Relaxed structures: Fm-3m SrS(100) on R-3m NaInSe2(01-12)

8 cells of SrS(100) on 5 of NaInSe2(01-12), with [011] along [20-2-1]; the film is strained by +4.4% and −4.6% in the plane and +0.3% along its normal. The learned potential PET-MAD placed the film on the substrate, for up to three pairs of terminations. DFT then relaxed up to 6 Å on each side of the interface, with the rest of the substrate held and the rest of the film rigid, and the same atoms of each slab alone.

The interface (35 In, 35 Na, 48 S, 70 Se and 48 Sr atoms), relaxed in r2SCAN+rVV10:
236
Lattice="3.9795 7.27 0 -15.918 7.27 0 0 0 56" pbc="T T F"
Se -7.933 5.424 7.536
Se -3.954 5.424 7.536
Se 0.026 5.424 7.536
Se -11.913 12.694 7.536
Se -7.933 12.694 7.536
Na 0.008 0.602 9.144
In -9.927 4.713 9.099
In -5.948 4.713 9.099
In -1.968 4.713 9.099
In 2.011 4.713 9.099
Na -11.931 7.872 9.144
Na -7.951 7.872 9.144
Na -3.971 7.872 9.144
Na 0.008 7.872 9.144
In -9.927 11.983 9.099
Se -3.985 3.268 10.579
Se -0.005 3.268 10.579
Se -11.944 10.537 10.579
Se -7.964 10.537 10.579
Se -3.985 10.537 10.579
Se -13.923 6.663 10.943
Se -9.943 6.663 10.943
Se -5.964 6.663 10.943
Se -1.984 6.663 10.943
Se 1.995 6.663 10.943
Na -1.988 1.908 12.382
In -7.957 5.431 12.409
In -3.978 5.431 12.409
In 0.002 5.431 12.409
Na -13.927 9.178 12.382
Na -9.947 9.178 12.382
Na -5.968 9.178 12.382
Na -1.988 9.178 12.382
In -11.937 12.701 12.409
In -7.957 12.701 12.409
Se -5.969 4.355 13.978
Se -1.99 4.356 13.978
Se 1.99 4.356 13.978
Se -9.949 11.626 13.978
Se -5.969 11.625 13.978
Se 0 0.382 14.091
Se -11.938 7.652 14.091
Se -7.959 7.652 14.091
Se -3.979 7.652 14.091
Se 0 7.652 14.091
Na -3.979 2.913 15.669
Na 0 2.913 15.669
In -13.928 6.548 15.669
In -9.949 6.548 15.669
In -5.969 6.548 15.669
In -1.99 6.548 15.669
In 1.99 6.548 15.669
Na -11.938 10.183 15.669
Na -7.959 10.183 15.669
Na -3.979 10.183 15.669
Se -7.959 5.445 17.248
Se -3.979 5.445 17.248
Se 0 5.445 17.248
Se -11.938 12.715 17.248
Se -7.959 12.715 17.248
Se -1.99 1.471 17.36
Se -13.928 8.741 17.36
Se -9.949 8.741 17.36
Se -5.969 8.741 17.36
Se -1.99 8.741 17.36
In 0 0.367 18.939
Na -5.969 4.003 18.939
Na -1.99 4.003 18.939
Na 1.99 4.003 18.939
In -11.938 7.638 18.939
In -7.959 7.638 18.939
In -3.979 7.638 18.939
In 0 7.637 18.939
Na -9.949 11.273 18.939
Na -5.969 11.273 18.939
Se -13.928 6.534 20.517
Se -9.949 6.534 20.517
Se -5.969 6.534 20.517
Se -1.99 6.534 20.517
Se 1.99 6.534 20.517
Se -3.979 2.56 20.63
Se 0 2.56 20.63
Se -11.938 9.831 20.63
Se -7.959 9.831 20.63
Se -3.98 9.83 20.63
In -1.99 1.457 22.209
Na -7.959 5.092 22.209
Na -3.979 5.092 22.209
Na 0 5.092 22.209
In -13.928 8.727 22.209
In -9.949 8.727 22.209
In -5.969 8.727 22.209
In -1.99 8.727 22.209
Na -11.939 12.362 22.209
Na -7.959 12.362 22.209
Se 0 0.353 23.787
Se -11.939 7.623 23.787
Se -7.959 7.623 23.787
Se -3.98 7.623 23.787
Se 0 7.623 23.787
Se -5.969 3.65 23.9
Se -1.99 3.65 23.9
Se 1.99 3.65 23.9
Se -9.949 10.92 23.9
Se -5.969 10.92 23.9
In 0.012 2.541 25.455
In -3.98 2.563 25.457
Na -9.951 6.113 25.523
Na -5.994 6.1 25.486
Na -2.002 6.091 25.475
Na 1.995 6.095 25.478
In -11.934 9.841 25.49
In -7.969 9.846 25.496
In -3.983 9.824 25.468
Na -9.91 13.397 25.506
Se -1.982 1.332 26.911
Se -1.978 8.582 26.931
Se -13.923 8.648 26.994
Se -9.971 8.623 27.016
Se -5.973 8.604 26.954
Se -4.026 4.741 27.21
Se -11.888 12.048 27.184
Se -7.969 4.712 27.346
Se -0.008 4.784 27.345
Se -7.933 12.034 27.328
In -5.937 3.284 28.726
In -1.961 3.301 28.721
In -9.98 10.681 28.748
Na -7.923 7.334 28.813
Na -3.943 7.273 28.782
Na 3.933 7.29 28.803
Na 0.015 7.452 28.785
In -5.951 10.538 28.802
In -14.022 10.648 28.795
Na -11.981 7.51 28.958
Se -0.048 2.459 30.31
Se -3.915 2.691 30.321
Se -3.911 9.749 30.291
Se -8.007 9.813 30.277
Se -12.024 10.197 30.4
Sr -1.856 2.974 33.319
S -2.865 5.712 33.293
S -6.838 7.488 33.328
S 3.085 7.488 33.332
S -8.825 13.023 33.262
Sr -5.863 4.757 33.444
Sr -13.809 8.474 33.407
Sr -3.881 8.454 33.412
Sr -7.822 10.264 33.425
Sr -11.819 12.034 33.396
S 1.146 3.927 33.461
Sr -9.81 6.622 33.52
Sr 0.114 6.614 33.514
S -10.767 9.326 33.478
S -0.937 9.299 33.494
S -4.887 11.191 33.487
S -1.87 2.977 36.357
Sr 1.116 3.883 36.408
S -5.842 4.802 36.4
Sr -2.869 5.698 36.364
S -9.833 6.615 36.432
S 0.116 6.611 36.428
Sr -6.837 7.526 36.384
Sr 3.107 7.524 36.369
S -13.812 8.426 36.383
S -3.874 8.419 36.402
Sr -10.82 9.348 36.423
Sr -0.878 9.341 36.425
S -7.841 10.252 36.409
Sr -4.857 11.151 36.424
S -11.803 12.075 36.389
Sr -8.842 12.976 36.367
Sr -1.87 2.978 39.409
S 1.114 3.887 39.409
Sr -5.85 4.796 39.409
S -2.865 5.705 39.409
Sr -9.829 6.613 39.409
Sr 0.119 6.613 39.409
S -6.845 7.522 39.409
S 3.104 7.522 39.409
Sr -13.809 8.431 39.409
Sr -3.86 8.431 39.409
S -10.824 9.339 39.409
S -0.876 9.339 39.409
Sr -7.84 10.248 39.409
S -4.855 11.157 39.409
Sr -11.819 12.066 39.409
S -8.835 12.975 39.409
S -1.87 2.978 42.429
Sr 1.114 3.887 42.429
S -5.85 4.796 42.429
Sr -2.865 5.705 42.429
S -9.829 6.613 42.429
S 0.119 6.613 42.429
Sr -6.845 7.522 42.429
Sr 3.104 7.522 42.429
S -13.809 8.431 42.429
S -3.86 8.431 42.429
Sr -10.824 9.339 42.429
Sr -0.876 9.339 42.429
S -7.84 10.248 42.429
Sr -4.855 11.157 42.429
S -11.819 12.066 42.429
Sr -8.835 12.975 42.429
S 1.112 3.89 45.433
S -2.868 5.708 45.433
S -6.847 7.525 45.433
S 3.102 7.525 45.433
S -10.827 9.343 45.433
S -0.878 9.343 45.433
S -4.857 11.16 45.433
S -8.837 12.978 45.433
Sr -1.863 2.982 45.45
Sr -5.843 4.799 45.45
Sr -9.822 6.617 45.45
Sr 0.126 6.617 45.45
Sr -13.802 8.434 45.45
Sr -3.853 8.434 45.45
Sr -7.833 10.252 45.45
Sr -11.812 12.069 45.45
S -1.871 2.981 48.44
Sr 1.115 3.888 48.392
S -5.85 4.799 48.44
Sr -2.865 5.706 48.392
S -9.83 6.616 48.44
S 0.119 6.616 48.44
Sr -6.844 7.523 48.392
Sr 3.104 7.523 48.392
S -13.809 8.434 48.44
S -3.86 8.434 48.44
Sr -10.824 9.341 48.392
Sr -0.875 9.341 48.392
S -7.84 10.251 48.44
Sr -4.855 11.158 48.392
S -11.819 12.069 48.44
Sr -8.834 12.976 48.392

The strained slab of Fm-3m SrS(100) alone (48 S and 48 Sr atoms), relaxed in r2SCAN+rVV10:
96
Lattice="3.9795 7.27 0 -15.918 7.27 0 0 0 28.8" pbc="T T F"
Sr -1.869 2.972 6.927
S 1.116 3.882 6.877
Sr -5.85 4.79 6.928
S -2.864 5.701 6.878
Sr -9.83 6.606 6.928
Sr 0.118 6.608 6.926
S -6.842 7.518 6.878
S 3.107 7.518 6.878
Sr -13.809 8.424 6.928
Sr -3.861 8.425 6.926
S -10.822 9.334 6.877
S -0.873 9.336 6.878
Sr -7.84 10.242 6.926
S -4.854 11.152 6.878
Sr -11.82 12.059 6.926
S -8.833 12.97 6.877
S -1.871 2.974 9.887
Sr 1.116 3.882 9.869
S -5.851 4.792 9.888
Sr -2.865 5.699 9.868
S -9.83 6.609 9.887
S 0.118 6.61 9.887
Sr -6.842 7.518 9.868
Sr 3.106 7.517 9.868
S -13.809 8.427 9.888
S -3.862 8.427 9.887
Sr -10.822 9.334 9.869
Sr -0.874 9.335 9.868
S -7.841 10.244 9.886
Sr -4.854 11.152 9.867
S -11.82 12.062 9.887
Sr -8.832 12.97 9.868
Sr -1.87 2.972 12.892
S 1.114 3.881 12.892
Sr -5.85 4.79 12.892
S -2.865 5.698 12.892
Sr -9.829 6.607 12.892
Sr 0.119 6.607 12.892
S -6.845 7.516 12.892
S 3.104 7.516 12.892
Sr -13.809 8.425 12.892
Sr -3.86 8.425 12.892
S -10.824 9.333 12.892
S -0.876 9.333 12.892
Sr -7.84 10.242 12.892
S -4.855 11.151 12.892
Sr -11.819 12.059 12.892
S -8.835 12.968 12.892
S -1.87 2.972 15.912
Sr 1.114 3.881 15.912
S -5.85 4.79 15.912
Sr -2.865 5.698 15.912
S -9.829 6.607 15.912
S 0.119 6.607 15.912
Sr -6.845 7.516 15.912
Sr 3.104 7.516 15.912
S -13.809 8.425 15.912
S -3.86 8.425 15.912
Sr -10.824 9.333 15.912
Sr -0.876 9.333 15.912
S -7.84 10.242 15.912
Sr -4.855 11.151 15.912
S -11.819 12.059 15.912
Sr -8.835 12.968 15.912
Sr -1.863 2.976 18.934
S 1.112 3.884 18.916
Sr -5.843 4.793 18.934
S -2.868 5.701 18.916
Sr -9.822 6.611 18.934
Sr 0.126 6.611 18.934
S -6.847 7.519 18.916
S 3.102 7.519 18.916
Sr -13.802 8.428 18.934
Sr -3.853 8.428 18.934
S -10.826 9.336 18.916
S -0.878 9.336 18.916
Sr -7.833 10.246 18.934
S -4.857 11.154 18.916
Sr -11.812 12.063 18.934
S -8.837 12.971 18.916
S -1.871 2.975 21.923
Sr 1.115 3.882 21.875
S -5.85 4.792 21.923
Sr -2.865 5.699 21.875
S -9.83 6.61 21.923
S 0.119 6.61 21.923
Sr -6.845 7.517 21.875
Sr 3.104 7.517 21.875
S -13.809 8.427 21.923
S -3.86 8.427 21.923
Sr -10.824 9.334 21.875
Sr -0.875 9.334 21.875
S -7.84 10.245 21.923
Sr -4.855 11.152 21.875
S -11.819 12.062 21.923
Sr -8.834 12.969 21.875
